Relaxed point defects in HgCd3Se4 (P-43m)

Each is one defect in a periodic cell, named by the atoms that it adds and removes. Nearby atoms may have rearranged, and its site needn't be the most stable one. Unless it was free, the lattice is the bulk crystal's, which may come from another functional.

One Se vacancy (Cd18Hg6Se23, charge +2), relaxed in r2SCAN+rVV10:
47
Lattice="-6.1123 -6.1123 6.1123 -6.1123 6.1123 6.1123 -6.1123 0 -12.2245" pbc="T T T"
Se -7.669 -1.547 -10.624
Se -7.674 1.451 -7.618
Cd -8.796 -2.713 -6.483
Cd -9.19 3.005 -6.088
Hg -6.061 0.025 -6.008
Se -10.682 1.506 -4.574
Se -7.635 -1.543 -4.518
Cd -3.064 0 -3.061
Cd -12.2 3 -3.084
Cd -6.114 3.056 -3.056
Cd -9.155 0.034 -3.046
Cd -12.606 -2.715 -2.693
Se -16.737 -1.557 -1.57
Se -13.722 1.454 -1.553
Se -7.628 -4.533 -1.52
Se -10.633 -1.548 -1.537
Se -4.561 -1.532 -1.54
Se -7.657 1.563 -1.539
Se -10.751 4.552 -1.507
Cd -9.156 -3.067 0.043
Hg -12.092 0.034 0.048
Hg -6.143 -0.032 -0.049
Cd -9.161 3.053 0.023
Se -13.732 -1.544 1.463
Se -7.646 -1.531 1.535
Se -4.631 1.532 1.494
Se -7.654 4.595 1.537
Se -10.67 -4.549 1.566
Se -10.628 1.539 1.582
Cd -6.11 -3.067 3.001
Cd -3.145 0.042 3.01
Cd -6.114 3.057 3.02
Cd -9.128 -0.022 3.089
Cd -12.167 3.037 3.061
Cd -14.927 -0.361 3.411
Se -7.666 -4.525 4.56
Se -10.688 -1.539 4.56
Se -4.626 -1.527 4.557
Se -7.648 1.576 4.569
Hg -6.474 5.741 5.74
Cd -9.23 -3.07 6.12
Hg -12.205 -0.032 6.113
Hg -6.124 0.066 6.086
Cd -9.179 3.059 6.113
Se -7.667 -1.519 7.587
Se -10.705 1.55 7.616
Cd -9.199 0.039 9.091

One Se vacancy (Cd18Hg6Se23, charge -2), relaxed in r2SCAN+rVV10:
47
Lattice="-6.1123 -6.1123 6.1123 -6.1123 6.1123 6.1123 -6.1123 0 -12.2245" pbc="T T T"
Cd -9.212 -0.233 -9.082
Se -7.796 1.461 -7.564
Se -10.577 -1.84 -7.431
Hg -6.014 -0.13 -6.254
Hg -12.145 -0.123 -6.166
Cd -9.29 3.145 -6.158
Cd -9.176 -3.665 -5.654
Hg -12.052 -5.049 -5.04
Se -7.608 -1.607 -4.696
Se -10.717 1.52 -4.584
Se -4.554 1.482 -4.624
Cd -9.132 -0.07 -3.184
Cd -12.503 -3.141 -3.097
Cd -6.108 3.014 -3.11
Cd -12.243 3.152 -3.11
Cd -2.975 0.026 -3.048
Cd -15.396 -0.025 -2.932
Se -10.507 4.77 -1.861
Se -10.69 -1.705 -1.728
Se -7.664 1.484 -1.581
Se -13.711 1.554 -1.591
Se -4.528 -1.556 -1.544
Se -17 -1.321 -1.31
Hg -12.218 -0.121 -0.156
Cd -9.202 3.155 -0.17
Cd -9.135 -3.115 -0.062
Hg -6.063 0.003 0.018
Se -10.682 1.547 1.394
Se -13.74 -1.565 1.49
Se -7.654 -1.561 1.526
Se -1.481 -1.429 1.46
Se -7.646 4.51 1.518
Se -4.561 1.504 1.639
Cd -15.301 0.5 2.429
Cd -9.189 0.037 3.002
Cd -12.191 3.054 3.026
Cd -6.171 -3.09 3.155
Cd -6.028 3.143 3.172
Se -10.697 -1.55 4.538
Se -13.749 1.484 4.487
Se -7.619 1.497 4.575
Se -7.579 -4.69 4.681
Cd -9.175 -3.136 6.061
Hg -12.238 0.022 6.123
Cd -9.09 3.056 6.171
Se -7.79 -1.471 7.631
Se -10.7 1.569 7.67

One Se vacancy (Cd18Hg6Se23, charge +1, atomic moments summing to 0.5 μB), relaxed in r2SCAN+rVV10:
47
Lattice="-6.1123 -6.1123 6.1123 -6.1123 6.1123 6.1123 -6.1123 0 -12.2245" pbc="T T T"
Se -7.694 1.387 -7.614
Cd -8.9 -2.802 -6.497
Cd -9.223 3.049 -6.223
Hg -12.239 0.113 -6.07
Hg -6.021 0.028 -5.951
Hg -11.852 -5.822 -5.64
Se -7.664 -1.581 -4.573
Se -10.665 1.572 -4.567
Cd -9.179 0.003 -3.088
Cd -12.307 3.041 -3.12
Cd -6.154 3.053 -3.053
Cd -2.999 -0.031 -2.975
Cd -12.615 -2.877 -2.835
Se -10.666 -1.634 -1.627
Se -4.623 -1.543 -1.557
Se -13.747 1.417 -1.588
Se -7.667 1.516 -1.551
Se -10.784 4.551 -1.537
Cd -9.155 -3.105 -0.014
Hg -12.061 -0.007 -0.033
Hg -6.1 0.022 0.04
Cd -9.134 3.089 -0.025
Se -13.731 -1.567 1.408
Se -7.645 -1.575 1.5
Se -1.52 -1.476 1.514
Se -10.62 1.537 1.52
Se -7.642 4.623 1.5
Se -10.625 -4.554 1.616
Se -4.607 1.589 1.555
Cd -9.144 -0.058 3.032
Cd -3.154 -0.066 2.998
Cd -12.197 3 3.027
Cd -6.22 -3.154 3.07
Cd -6.149 3.117 3.075
Cd -15.113 -0.303 3.188
Se -10.699 -1.553 4.546
Se -13.789 1.505 4.513
Se -7.673 1.539 4.548
Se -4.706 -1.542 4.569
Se -4.655 4.653 4.65
Se -7.558 -4.68 4.694
Cd -9.18 -3.138 6.019
Hg -12.147 0.038 6.09
Cd -9.151 3.105 6.073
Se -7.711 -1.527 7.562
Se -10.679 1.599 7.63
Cd -9.287 -0.057 9.129

One Se vacancy (Cd18Hg6Se23, charge -1, atomic moments summing to 0.5 μB), relaxed in r2SCAN+rVV10:
47
Lattice="-6.1123 -6.1123 6.1123 -6.1123 6.1123 6.1123 -6.1123 0 -12.2245" pbc="T T T"
Se -7.535 -1.369 -10.761
Cd -9.209 -0.203 -9.109
Se -7.749 1.456 -7.593
Se -10.615 -1.79 -7.474
Hg -12.159 -0.069 -6.158
Hg -6.039 -0.126 -6.187
Cd -9.285 3.125 -6.182
Cd -9.26 -3.546 -5.775
Hg -11.793 -5.196 -5.192
Se -7.668 -1.646 -4.667
Se -10.718 1.539 -4.571
Se -4.573 1.488 -4.589
Cd -9.151 -0.056 -3.155
Cd -12.458 -3.169 -3.124
Cd -6.145 3.046 -3.11
Cd -12.282 3.136 -3.086
Cd -2.975 0.041 -3.001
Se -10.56 4.73 -1.795
Se -10.697 -1.71 -1.721
Se -13.765 1.528 -1.565
Se -7.663 1.49 -1.577
Se -4.544 -1.55 -1.54
Se -16.985 -1.316 -1.319
Hg -12.18 -0.1 -0.151
Cd -9.168 3.15 -0.132
Cd -9.157 -3.124 -0.049
Hg -6.079 -0.001 0.028
Se -10.672 1.545 1.405
Se -7.658 -1.583 1.527
Se -13.775 -1.523 1.465
Se -7.644 4.567 1.524
Se -4.58 1.517 1.641
Cd -15.362 0.375 2.558
Cd -9.174 0.028 3.007
Cd -12.186 3.044 3.028
Cd -6.176 -3.121 3.136
Cd -6.055 3.158 3.163
Se -10.692 -1.554 4.53
Se -13.787 1.489 4.462
Se -7.63 1.52 4.579
Se -7.531 -4.698 4.739
Cd -9.192 -3.151 6.055
Hg -12.212 0.021 6.097
Cd -9.068 3.111 6.17
Se -7.743 -1.523 7.61
Se -10.675 1.575 7.645
Cd -9.276 -0.063 9.241

One Cd vacancy (Cd17Hg6Se24, charge -1, atomic moments summing to 0.7 μB), relaxed in r2SCAN+rVV10:
47
Lattice="-6.1123 -6.1123 6.1123 -6.1123 6.1123 6.1123 -6.1123 0 -12.2245" pbc="T T T"
Se -7.628 -1.494 -10.698
Cd -9.098 0.064 -9.116
Se -7.541 1.74 -7.803
Se -10.656 -1.504 -7.633
Hg -6.245 0.108 -6.235
Cd -9.225 -3.135 -6.063
Cd -9.124 3.012 -6.145
Hg -12.055 -5.989 -5.993
Hg -12.325 -0.142 -5.983
Se -7.655 -1.508 -4.615
Se -10.692 1.526 -4.591
Se -10.83 -4.348 -4.388
Se -13.637 -1.733 -4.394
Cd -6.13 -3.055 -3.088
Cd -15.197 -0.068 -3.103
Cd -3.051 0.026 -3.057
Cd -12.223 3.069 -3.056
Cd -6.134 3.051 -3.091
Cd -9.249 -0.075 -3.014
Se -10.816 -1.739 -1.718
Se -4.576 -1.546 -1.55
Se -7.679 1.519 -1.555
Se -7.662 -4.565 -1.541
Se -16.795 -1.508 -1.509
Se -13.755 1.532 -1.524
Se -10.691 4.617 -1.539
Cd -9.236 -2.995 -0.057
Hg -12.118 -0.137 -0.142
Hg -6.109 0.01 0.011
Cd -9.185 3.067 -0.012
Se -10.698 -4.587 1.51
Se -7.654 -1.559 1.535
Se -13.781 -1.496 1.528
Se -10.71 1.506 1.504
Se -4.565 1.548 1.539
Se -7.644 4.567 1.544
Cd -15.355 0.085 2.975
Cd -6.094 -3.06 3.092
Cd -9.169 0.004 3.055
Cd -6.095 3.057 3.089
Se -7.635 -4.588 4.605
Se -10.68 -1.565 4.576
Se -7.629 1.505 4.61
Hg -12.22 0.014 6.094
Cd -9.15 3.071 6.126
Cd -9.096 -2.998 6.168
Se -10.66 1.525 7.667

One interstitial Se atom (Cd18Hg6Se25, charge -2), loosely relaxed in r2SCAN+rVV10:
49
Lattice="-6.1123 -6.1123 6.1123 -6.1123 6.1123 6.1123 -6.1123 0 -12.2245" pbc="T T T"
Cd -9.134 -0.056 -9.117
Se -7.679 1.798 -7.929
Se -10.668 -1.525 -7.547
Hg -5.967 0.558 -6.387
Cd -9.162 3.077 -6.125
Cd -9.105 -3.039 -5.993
Hg -12.225 0.035 -6.02
Se -11.066 -4.923 -5.043
Se -7.257 -1.11 -4.942
Se -13.712 -1.555 -4.529
Se -10.624 1.546 -4.537
Se -8.863 -3.389 -3.405
Cd -11.895 -3.124 -3.309
Cd -8.987 -0.138 -3.213
Cd -3.273 -0.063 -3.196
Cd -6.266 -3.075 -3.129
Cd -12.161 3.093 -3.025
Cd -15.159 -0.078 -2.866
Se -4.713 -1.564 -1.565
Se -7.671 1.558 -1.585
Se -10.633 4.726 -1.629
Se -10.647 -1.464 -1.523
Se -13.693 1.592 -1.466
Cd -8.875 -3.066 -0.199
Hg -0.536 -0.25 -0.152
Cd -9.259 3.079 -0.103
Hg -12.149 -0.035 0.005
Hg -6.161 0.06 0.001
Se -10.536 -4.317 1.472
Se -13.749 -1.534 1.537
Se -4.496 1.482 1.509
Se -7.608 -1.506 1.584
Se -10.684 1.573 1.562
Se -7.786 4.285 1.751
Cd -15.239 0.144 2.948
Cd -12.183 -3.001 3.088
Cd -6.079 -3.046 3.131
Cd -9.252 -0.052 3.077
Cd -6.036 2.856 3.128
Se -7.833 -4.602 4.375
Se -7.701 1.459 4.618
Se -4.651 4.521 4.575
Se -10.703 -1.533 4.708
Se -13.36 1.231 4.952
Cd -9.395 2.911 6.031
Cd -9.089 -3.056 6.1
Hg -12.209 -0.241 6.679
Se -7.869 4.317 7.685
Se -10.585 1.473 7.883

One interstitial Se atom (Cd18Hg6Se25, charge -1, atomic moments summing to 0.7 μB), loosely relaxed in r2SCAN+rVV10:
49
Lattice="-6.1123 -6.1123 6.1123 -6.1123 6.1123 6.1123 -6.1123 0 -12.2245" pbc="T T T"
Cd -9.159 -0.028 -9.122
Se -7.678 1.696 -7.791
Se -10.717 -1.523 -7.598
Hg -5.767 0.397 -6.515
Cd -9.158 -3.05 -6.159
Cd -9.174 3.069 -6.09
Hg -12.251 0.002 -6.021
Se -7.256 -1.007 -4.852
Se -11.007 -4.855 -4.838
Se -10.682 1.548 -4.551
Se -13.788 -1.546 -4.543
Se -8.648 -3.179 -3.635
Cd -12.079 -3.083 -3.223
Cd -9.033 -0.024 -3.17
Cd -3.196 -0.005 -3.118
Cd -12.202 3.073 -3.023
Cd -15.242 -0.022 -2.94
Se -10.542 4.645 -1.696
Se -10.637 -1.514 -1.575
Se -4.649 -1.537 -1.523
Se -13.7 1.535 -1.491
Se -7.664 1.562 -1.522
Cd -8.967 -3.049 -0.128
Hg -12.171 -0.121 -0.023
Hg -6.17 0.021 0.031
Cd -9.237 3.064 -0.031
Se -10.59 -4.388 1.495
Se -10.697 1.507 1.52
Se -4.536 1.493 1.53
Se -13.769 -1.529 1.554
Se -7.636 -1.53 1.596
Se -7.78 4.345 1.754
Cd -15.175 0.237 2.946
Cd -12.206 3.056 3.009
Cd -6.11 -3.088 3.106
Cd -12.228 -3.035 3.079
Cd -9.238 -0.036 3.082
Cd -6.06 2.897 3.135
Se -7.733 -4.636 4.503
Se -7.694 1.466 4.618
Se -4.621 4.529 4.584
Se -10.704 -1.565 4.655
Se -13.495 1.292 4.868
Cd -9.13 -3.089 6.101
Cd -9.342 2.921 6.061
Hg -6.476 5.825 6.068
Hg -12.259 -0.285 6.485
Se -7.864 4.348 7.718
Se -10.689 1.453 7.77

One interstitial Hg atom (Cd18Hg7Se24, charge +1, atomic moments summing to 0.7 μB), relaxed in r2SCAN+rVV10:
49
Lattice="-6.1123 -6.1123 6.1123 -6.1123 6.1123 6.1123 -6.1123 0 -12.2245" pbc="T T T"
Se -7.685 1.563 -7.681
Hg -5.982 0.148 -6.273
Cd -9.193 -3.036 -6.167
Cd -9.19 3.045 -6.105
Se -10.811 -4.7 -4.701
Se -7.537 -1.421 -4.683
Se -10.702 1.524 -4.59
Cd -12.283 -3.042 -3.084
Cd -3.074 0.007 -3.068
Cd -9.171 0.059 -3.055
Cd -12.214 3.047 -3.078
Hg -9.174 -3.067 -3.05
Cd -15.267 0.005 -3.049
Cd -6.13 3.046 -3.036
Se -13.774 1.571 -1.55
Se -4.562 -1.524 -1.526
Se -7.639 1.523 -1.52
Se -10.672 4.538 -1.55
Se -10.809 -1.417 -1.425
Hg -6.083 -0.004 0.01
Cd -9.148 3.046 -0.006
Cd -9.149 -3.032 0.058
Hg -12.36 0.159 0.161
Se -10.684 -4.544 1.546
Se -13.779 -1.572 1.549
Se -7.63 -1.515 1.543
Se -4.572 1.544 1.532
Se -1.568 -1.567 1.563
Se -10.652 1.566 1.573
Se -7.678 4.544 1.574
Cd -3.076 0 3.04
Cd -6.117 -3.052 3.055
Cd -15.283 -0.055 3.054
Cd -9.148 -0.001 3.07
Cd -6.117 3.024 3.055
Cd -12.174 3.064 3.085
Se -7.678 -4.556 4.54
Se -10.655 -1.572 4.544
Se -4.546 4.539 4.534
Se -4.594 -1.519 4.564
Se -7.656 1.544 4.583
Se -13.645 1.41 4.703
Hg -6.272 5.935 5.937
Cd -9.162 -3.069 6.119
Hg -6.132 -0.004 6.093
Cd -9.177 3.043 6.11
Hg -12.059 -0.178 6.276
Se -7.662 -1.519 7.632
Se -10.666 1.555 7.686

Hg in place of one Se atom (Cd18Hg7Se23, charge -2), relaxed in r2SCAN+rVV10:
48
Lattice="-6.1123 -6.1123 6.1123 -6.1123 6.1123 6.1123 -6.1123 0 -12.2245" pbc="T T T"
Se -7.542 -1.403 -10.779
Se -10.551 -1.704 -7.569
Se -7.929 1.518 -7.445
Hg -11.407 -4.873 -6.614
Hg -6.137 -0.138 -6.267
Cd -9.387 3.143 -5.97
Cd -9.075 -3.874 -5.522
Se -7.679 -1.67 -4.686
Se -4.667 1.442 -4.632
Se -10.813 1.496 -4.489
Hg -11.795 -5.306 -3.823
Cd -9.147 -0.082 -3.196
Cd -3.089 -0.076 -3.149
Cd -6.134 -3.03 -3.027
Cd -15.3 -0.077 -2.964
Cd -6.101 2.99 -3.042
Cd -12.288 3.173 -3.028
Cd -12.615 -2.902 -2.775
Se -10.517 4.672 -1.698
Se -10.636 -1.642 -1.599
Se -13.675 1.493 -1.56
Se -7.7 1.463 -1.585
Se -4.52 -1.597 -1.513
Hg -12.205 -0.119 -0.051
Hg -6.083 -0.016 -0.057
Cd -9.238 3.027 -0.081
Cd -9.18 -3.145 0.053
Se -7.713 -1.473 1.498
Se -10.738 1.529 1.518
Se -7.662 4.453 1.515
Se -13.733 -1.596 1.565
Se -4.594 1.486 1.561
Cd -15.094 0.446 2.731
Cd -6.185 -2.932 3.081
Cd -3.077 -0.13 3.062
Cd -9.232 0.018 3.078
Cd -6.103 3.011 3.114
Se -7.802 -4.556 4.43
Se -10.721 -1.559 4.598
Se -7.684 1.5 4.622
Se -4.714 4.605 4.638
Se -13.658 1.528 4.696
Hg -5.964 -0.067 5.954
Cd -9.186 -3.119 6.115
Hg -12.165 -0.013 6.254
Cd -9.094 3.056 6.253
Se -7.68 -1.505 7.593
Se -10.674 1.577 7.776

Hg in place of one Se atom (Cd18Hg7Se23, charge -4), relaxed in r2SCAN+rVV10:
48
Lattice="-6.1123 -6.1123 6.1123 -6.1123 6.1123 6.1123 -6.1123 0 -12.2245" pbc="T T T"
Se -7.71 1.462 -7.658
Cd -9.561 -3.343 -6.394
Cd -9.224 3.055 -6.234
Hg -12.212 0.012 -6.073
Hg -5.991 0.066 -6.045
Hg -11.419 -5.422 -5.348
Se -7.641 -1.538 -4.767
Se -10.666 1.538 -4.557
Hg -9.801 -3.58 -3.686
Cd -12.495 -3.331 -3.435
Cd -9.248 -0.205 -3.115
Cd -6.133 2.949 -3.107
Cd -12.342 3.074 -3.138
Cd -6.276 -3.007 -3.046
Cd -2.906 -0.036 -2.987
Cd -15.353 -0.089 -2.928
Se -4.584 -1.576 -1.56
Se -7.695 1.416 -1.587
Se -13.724 1.491 -1.575
Se -10.933 -1.541 -1.541
Se -10.733 4.433 -1.494
Cd -9.217 -3.058 -0.21
Hg -6.073 -0.008 0.005
Cd -9.128 3.005 -0.013
Hg -12.128 0.097 0.126
Se -7.728 -1.557 1.45
Se -13.723 -1.657 1.472
Se -4.544 1.546 1.502
Se -7.591 4.532 1.5
Se -10.491 -4.552 1.585
Se -10.637 1.643 1.697
Cd -15.663 -0.263 2.678
Cd -2.991 -0.102 2.954
Cd -6.297 -3.113 3.068
Cd -9.198 -0.072 3.089
Cd -6.063 3.049 3.074
Se -4.711 -1.45 4.405
Se -13.868 1.369 4.442
Se -10.773 -1.588 4.556
Se -7.686 1.533 4.554
Se -7.486 -4.749 4.728
Se -4.741 4.616 4.668
Cd -9.151 -3.139 5.929
Hg -12.201 0.208 6.114
Cd -9.134 3.084 6.175
Se -7.837 -1.477 7.547
Se -7.537 4.676 7.47
Se -10.639 1.608 7.769

Hg in place of one Se atom (Cd18Hg7Se23, charge -1, atomic moments summing to 0.5 μB), relaxed in r2SCAN+rVV10:
48
Lattice="-6.1123 -6.1123 6.1123 -6.1123 6.1123 6.1123 -6.1123 0 -12.2245" pbc="T T T"
Se -7.501 -1.352 -10.832
Se -7.865 1.48 -7.437
Hg -11.018 -5.122 -6.556
Cd -9.186 -3.172 -6.227
Hg -12.153 0.016 -6.169
Hg -6.134 -0.099 -6.11
Cd -9.338 3.131 -6.015
Se -7.759 -1.679 -4.609
Se -4.642 1.479 -4.557
Se -10.749 1.521 -4.5
Hg -11.741 -5.312 -3.827
Cd -9.21 -0.074 -3.088
Cd -3.039 -0.007 -3.051
Cd -12.31 3.158 -3.119
Cd -6.161 -3.083 -3.027
Cd -6.167 3.024 -3.044
Cd -12.578 -2.905 -2.763
Se -4.565 -1.588 -1.555
Se -7.678 1.444 -1.553
Se -13.667 1.471 -1.645
Se -7.641 -4.604 -1.468
Se -10.708 -1.593 -1.51
Se -10.667 4.486 -1.492
Hg -6.069 -0.055 -0.004
Hg -12.244 -0.003 0.036
Cd -9.162 2.951 0.025
Cd -9.206 -3.126 0.051
Se -7.692 -1.538 1.526
Se -4.6 1.535 1.529
Se -7.675 4.543 1.509
Se -13.802 -1.526 1.57
Se -10.712 1.5 1.595
Cd -3.027 -0.037 2.97
Cd -6.243 -3.09 3.1
Cd -9.194 -0.045 3.106
Cd -15.289 0.065 3.088
Cd -6.174 3.023 3.05
Se -4.578 -1.525 4.49
Se -4.647 4.544 4.543
Se -7.603 -4.727 4.627
Se -10.715 -1.598 4.593
Se -7.697 1.526 4.608
Cd -9.143 -3.172 6.033
Hg -12.137 0.007 6.195
Cd -9.111 3.121 6.197
Se -7.64 -1.572 7.554
Se -10.65 1.595 7.725
Cd -9.169 -0.104 9.133

Hg in place of one Se atom (Cd18Hg7Se23, charge -3, atomic moments summing to 0.5 μB), relaxed in r2SCAN+rVV10:
48
Lattice="-6.1123 -6.1123 6.1123 -6.1123 6.1123 6.1123 -6.1123 0 -12.2245" pbc="T T T"
Se -7.769 1.444 -7.661
Cd -9.361 -3.4 -6.324
Cd -9.269 3.064 -6.256
Hg -12.209 -0.012 -6.068
Hg -6.051 0.052 -6.096
Hg -11.509 -5.393 -5.36
Se -7.659 -1.554 -4.741
Se -10.672 1.535 -4.565
Hg -9.81 -3.583 -3.617
Cd -12.518 -3.338 -3.392
Cd -12.337 3.089 -3.165
Cd -9.244 -0.164 -3.091
Cd -6.152 2.959 -3.096
Cd -6.266 -3.002 -3.009
Cd -2.939 -0.023 -3.002
Se -13.687 1.439 -1.634
Se -7.707 1.442 -1.569
Se -10.717 4.536 -1.603
Se -10.915 -1.551 -1.543
Se -4.588 -1.553 -1.544
Cd -9.228 -3.068 -0.158
Cd -9.164 3.074 -0.062
Hg -6.087 0.001 0.025
Hg -12.052 0.125 0.108
Se -13.68 -1.673 1.388
Se -1.434 -1.412 1.366
Se -7.727 -1.556 1.47
Se -4.546 1.526 1.533
Se -7.615 4.531 1.508
Se -10.564 -4.585 1.569
Se -10.63 1.701 1.683
Cd -15.493 -0.225 2.614
Cd -3.049 -0.17 2.993
Cd -6.286 -3.119 3.067
Cd -9.203 -0.042 3.072
Cd -6.065 3.053 3.078
Se -10.77 -1.577 4.541
Se -4.666 -1.585 4.525
Se -13.836 1.378 4.495
Se -7.661 1.512 4.557
Se -7.519 -4.738 4.706
Se -4.773 4.653 4.672
Cd -9.171 -3.144 5.945
Hg -12.195 0.131 6.148
Cd -9.107 3.093 6.143
Se -7.834 -1.499 7.553
Se -10.649 1.619 7.715
Cd -9.281 -0.098 9.25

Cd in place of one Se atom (Cd19Hg6Se23, charge +4), relaxed in r2SCAN+rVV10:
48
Lattice="-6.1123 -6.1123 6.1123 -6.1123 6.1123 6.1123 -6.1123 0 -12.2245" pbc="T T T"
Se -7.788 1.461 -7.686
Cd -8.777 -2.671 -6.597
Hg -5.908 0.262 -6.385
Cd -9.294 3.005 -6.138
Se -10.756 1.473 -4.659
Se -7.593 -1.534 -4.571
Se -4.63 1.46 -4.518
Cd -12.217 3 -3.179
Cd -9.189 0.195 -3.089
Cd -6.141 3.021 -3.067
Cd -9.063 -2.964 -2.951
Cd -3.055 -0.018 -3.027
Cd -12.715 -2.662 -2.687
Se -13.755 1.458 -1.653
Se -10.692 -1.525 -1.498
Se -4.554 -1.534 -1.514
Se -7.649 1.542 -1.533
Se -10.776 4.463 -1.519
Hg -6.143 -0.053 -0.046
Cd -9.166 3.004 0.007
Cd -9.197 -3.092 0.248
Hg -12.452 0.257 0.238
Se -13.778 -1.63 1.443
Se -7.624 -1.535 1.547
Se -10.592 1.437 1.533
Se -4.686 1.552 1.46
Se -7.725 4.556 1.54
Se -1.589 -1.543 1.588
Cd -3.231 0.016 2.923
Cd -6.134 -3.106 3.019
Cd -11.973 3.005 3.039
Cd -6.144 3.041 3.024
Cd -9.091 -0.052 3.118
Cd -14.898 -0.496 3.457
Se -10.688 -1.587 4.498
Se -4.65 -1.536 4.519
Se -7.673 -4.549 4.557
Se -13.736 1.527 4.61
Se -7.659 1.567 4.563
Hg -6.488 5.724 5.746
Hg -6.192 -0.02 6.036
Cd -9.24 -3.119 6.091
Cd -9.159 3.041 6.101
Hg -11.992 -0.325 6.332
Se -7.732 -1.529 7.557
Se -10.744 1.572 7.571
Cd -9.268 0.03 9.039
Se -10.664 -1.542 10.616

Cd in place of one Se atom (Cd19Hg6Se23, charge -2), relaxed in r2SCAN+rVV10:
48
Lattice="-6.1123 -6.1123 6.1123 -6.1123 6.1123 6.1123 -6.1123 0 -12.2245" pbc="T T T"
Se -7.895 1.469 -7.521
Cd -9.361 -3.574 -6.442
Cd -9.357 3.181 -6.169
Hg -12.194 -0.077 -6.054
Hg -6.23 -0.005 -6.02
Hg -11.731 -4.903 -5.65
Se -7.803 -1.734 -4.704
Se -10.683 1.536 -4.56
Se -4.56 1.509 -4.58
Cd -9.791 -3.854 -3.668
Cd -12.529 -3.521 -3.253
Cd -12.268 3.215 -3.246
Cd -6.179 -3.027 -3.051
Cd -9.218 -0.128 -3.098
Cd -3.021 -0.042 -3.074
Cd -6.145 3.013 -3.101
Cd -15.31 -0.105 -2.96
Se -10.85 -1.699 -1.674
Se -13.556 1.482 -1.746
Se -7.693 1.468 -1.593
Se -4.577 -1.551 -1.535
Se -10.727 4.584 -1.527
Cd -9.236 -3.061 -0.074
Hg -12.058 0.04 -0.054
Hg -6.065 0.043 0.014
Cd -9.163 3.044 -0.045
Se -1.354 -1.237 1.347
Se -13.723 -1.557 1.447
Se -7.731 -1.488 1.465
Se -7.611 4.508 1.532
Se -10.657 1.599 1.595
Se -4.573 1.579 1.56
Cd -6.257 -3.04 3.029
Cd -3.053 -0.115 2.99
Cd -9.167 0.02 3.111
Cd -15.026 -0.201 3.247
Cd -6.036 3.105 3.181
Se -4.613 -1.577 4.523
Se -10.765 -1.526 4.549
Se -7.659 -4.633 4.558
Se -7.628 1.535 4.626
Se -13.601 1.494 4.755
Cd -9.196 -3.087 5.992
Cd -9.024 3.188 6.182
Hg -12.023 0.045 6.361
Se -7.747 -1.58 7.633
Se -10.54 1.684 7.776
Se -10.898 -1.306 10.846

Cd in place of one Se atom (Cd19Hg6Se23, charge -4), relaxed in r2SCAN+rVV10:
48
Lattice="-6.1123 -6.1123 6.1123 -6.1123 6.1123 6.1123 -6.1123 0 -12.2245" pbc="T T T"
Se -7.678 1.518 -7.716
Cd -9.656 -3.284 -6.332
Cd -9.229 3.041 -6.26
Hg -12.235 0.022 -6.085
Hg -6.097 0.063 -6.047
Hg -11.38 -5.423 -5.301
Se -7.698 -1.583 -4.719
Se -10.678 1.543 -4.564
Cd -9.713 -3.706 -3.63
Cd -12.389 -3.26 -3.489
Cd -9.234 -0.145 -3.093
Cd -6.108 2.946 -3.112
Cd -12.362 3.059 -3.13
Cd -6.232 -3.013 -3.034
Cd -2.889 -0.009 -2.981
Cd -15.369 -0.073 -2.917
Se -10.885 -1.562 -1.566
Se -4.566 -1.565 -1.561
Se -7.679 1.441 -1.57
Se -13.792 1.54 -1.548
Se -10.773 4.404 -1.451
Cd -9.206 -3.07 -0.168
Hg -6.071 -0.022 0.004
Hg -12.169 0.096 0.044
Cd -9.137 3.001 0.013
Se -13.701 -1.689 1.447
Se -7.721 -1.555 1.461
Se -4.54 1.544 1.485
Se -7.599 4.532 1.508
Se -10.514 -4.59 1.57
Se -10.66 1.604 1.672
Cd -15.698 -0.401 2.665
Cd -2.958 -0.078 2.938
Cd -6.281 -3.11 3.078
Cd -9.201 -0.066 3.09
Cd -6.048 3.049 3.061
Se -4.709 -1.406 4.381
Se -13.89 1.382 4.414
Se -7.693 1.549 4.54
Se -10.763 -1.59 4.555
Se -7.457 -4.748 4.747
Se -4.754 4.619 4.669
Cd -9.133 -3.134 5.929
Hg -12.213 0.198 6.106
Cd -9.122 3.094 6.183
Se -7.513 4.686 7.46
Se -7.847 -1.458 7.554
Se -10.644 1.615 7.753

Cd in place of one Se atom (Cd19Hg6Se23, charge -1, atomic moments summing to 0.5 μB), relaxed in r2SCAN+rVV10:
48
Lattice="-6.1123 -6.1123 6.1123 -6.1123 6.1123 6.1123 -6.1123 0 -12.2245" pbc="T T T"
Se -7.451 -1.266 -10.871
Se -7.819 1.465 -7.601
Cd -9.389 -3.378 -6.409
Cd -9.327 3.141 -6.215
Hg -12.209 -0.013 -6.061
Hg -6.182 -0.008 -6.077
Hg -11.732 -4.96 -5.598
Se -7.783 -1.7 -4.693
Se -10.679 1.546 -4.565
Se -4.584 1.494 -4.58
Cd -9.663 -3.756 -3.571
Cd -12.487 -3.344 -3.238
Cd -12.311 3.16 -3.218
Cd -6.149 -3.064 -3.062
Cd -9.201 -0.082 -3.096
Cd -3.034 -0.052 -3.072
Cd -6.141 3.017 -3.088
Cd -15.331 -0.127 -2.973
Se -10.82 -1.667 -1.659
Se -13.66 1.487 -1.665
Se -7.678 1.47 -1.582
Se -4.589 -1.563 -1.542
Se -10.737 4.539 -1.538
Cd -9.23 -3.08 -0.042
Hg -12.145 0.027 -0.018
Hg -6.066 0.02 0.02
Cd -9.146 3.037 -0.034
Se -13.753 -1.581 1.456
Se -7.723 -1.508 1.471
Se -7.615 4.517 1.53
Se -10.659 1.556 1.56
Se -4.58 1.572 1.567
Cd -6.27 -3.092 3.015
Cd -3.051 -0.127 2.96
Cd -9.16 0.002 3.106
Cd -15.062 -0.215 3.248
Cd -6.041 3.119 3.173
Se -4.665 -1.551 4.502
Se -10.751 -1.538 4.55
Se -7.646 -4.675 4.562
Se -7.639 1.547 4.608
Se -13.612 1.48 4.745
Cd -9.202 -3.134 5.973
Cd -9.035 3.19 6.167
Hg -12.019 0.021 6.345
Se -7.749 -1.568 7.587
Se -10.535 1.667 7.758
Se -10.889 -1.316 10.864
